Relaxed crystal structures

Ca5Mn3O8 (F222), relaxed in r2SCAN+U:
{"group": "F222", "cell": {"a": 9.266, "b": 6.613, "c": 13.251}, "sites": [["Mn", "4a", 0, 0, 0], ["Mn", "8h", 0.25, 0.25, 0.1272], ["Ca", "4b", 0, 0, 0.5], ["Ca", "8g", 0, 0, 0.2481], ["Ca", "8h", 0.25, 0.25, 0.6211], ["O", "8e", 0.2426, 0, 0], ["O", "16k", 0.0075, 0.2467, 0.1226], ["O", "8i", 0.25, 0.0071, 0.25]]}

Ca4Mn3O8 (F222), relaxed in r2SCAN+U:
{"group": "F222", "cell": {"a": 9.26, "b": 6.53, "c": 12.443}, "sites": [["Mn", "4a", 0, 0, 0], ["Mn", "8h", 0.25, 0.25, 0.1245], ["Ca", "8g", 0, 0, 0.2653], ["Ca", "8h", 0.25, 0.25, 0.6166], ["O", "8e", 0.2067, 0, 0], ["O", "16k", 0.0071, 0.2129, 0.1156], ["O", "8i", 0.25, 0.009, 0.25]]}

Ca5Mn4O10 (P-1), relaxed in r2SCAN+U:
{"group": "P-1", "cell": {"a": 5.459, "b": 5.672, "c": 8.75, "alpha": 73.08, "beta": 81.06, "gamma": 72.62}, "sites": [["Mn", "2i", 0.5263, 0.2766, 0.3927], ["Mn", "2i", -0.0407, 0.6514, 0.7869], ["Ca", "2i", 0.5593, 0.8848, 0.1887], ["Ca", "2i", -0.0167, 0.2118, 0.6028], ["Ca", "1e", 0.5, 0.5, 0], ["O", "2i", 0.2672, 0.5551, 0.2315], ["O", "2i", 0.7138, 0.9783, 0.5927], ["O", "2i", 0.2623, 0.2262, 0.0448], ["O", "2i", 0.7907, 0.512, 0.3688], ["O", "2i", 0.2047, 0.8395, 0.7886]]}

Ca5Mn4O10 (C2/m), relaxed in r2SCAN+U:
{"group": "C2/m", "cell": {"a": 5.719, "b": 16.186, "c": 5.607, "beta": 110.16}, "sites": [["Mn", "4h", 0, 0.2969, 0.5], ["Mn", "4g", 0, 0.4092, 0], ["Ca", "4h", 0, 0.0994, 0.5], ["Ca", "4g", 0, 0.1993, 0], ["Ca", "2d", 0, 0.5, 0.5], ["O", "8j", 0.6923, 0.1175, 0.7298], ["O", "8j", 0.2823, 0.2905, 0.2784], ["O", "4i", 0.2653, 0, 0.7571]]}

Ca5Mn4O10 (C2), relaxed in r2SCAN+U:
{"group": "C2", "cell": {"a": 5.652, "b": 15.962, "c": 5.679, "beta": 109.94}, "sites": [["Mn", "2b", 0, 0.298, 0.5], ["Mn", "2b", 0, 0.7026, 0.5], ["Mn", "2a", 0, 0.3761, 0], ["Mn", "2a", 0, 0.5931, 0], ["Ca", "2b", 0, 0.1103, 0.5], ["Ca", "2b", 0, 0.8997, 0.5], ["Ca", "2a", 0, 0.7898, 0], ["Ca", "2b", 0, 0.499, 0.5], ["Ca", "2a", 0, 0.0135, 0], ["O", "4c", 0.6995, 0.1083, 0.7421], ["O", "4c", 0.7162, 0.89, 0.7455], ["O", "4c", 0.2654, 0.2983, 0.2693], ["O", "4c", 0.2601, 0.7139, 0.3097], ["O", "4c", 0.2464, 0.0037, 0.759]]}

Ca5Mn4O10 (C2), relaxed in r2SCAN+U:
{"group": "C2", "cell": {"a": 5.712, "b": 16.217, "c": 5.675, "beta": 111.29}, "sites": [["Mn", "2b", 0, 0.299, 0.5], ["Mn", "2b", 0, 0.7075, 0.5], ["Mn", "2b", 0, 0.4994, 0.5], ["Mn", "2a", 0, 0.2003, 0], ["Ca", "2a", 0, 0.803, 0], ["Ca", "2a", 0, 0.4021, 0], ["Ca", "2a", 0, 0.6023, 0], ["Ca", "2b", 0, 0.1019, 0.5], ["Ca", "2b", 0, 0.9052, 0.5], ["O", "4c", 0.7116, 0.1252, 0.7191], ["O", "4c", 0.7068, 0.8846, 0.7118], ["O", "4c", 0.2745, 0.2929, 0.2692], ["O", "4c", 0.288, 0.7118, 0.2608], ["O", "4c", 0.2824, 0.0025, 0.7251]]}
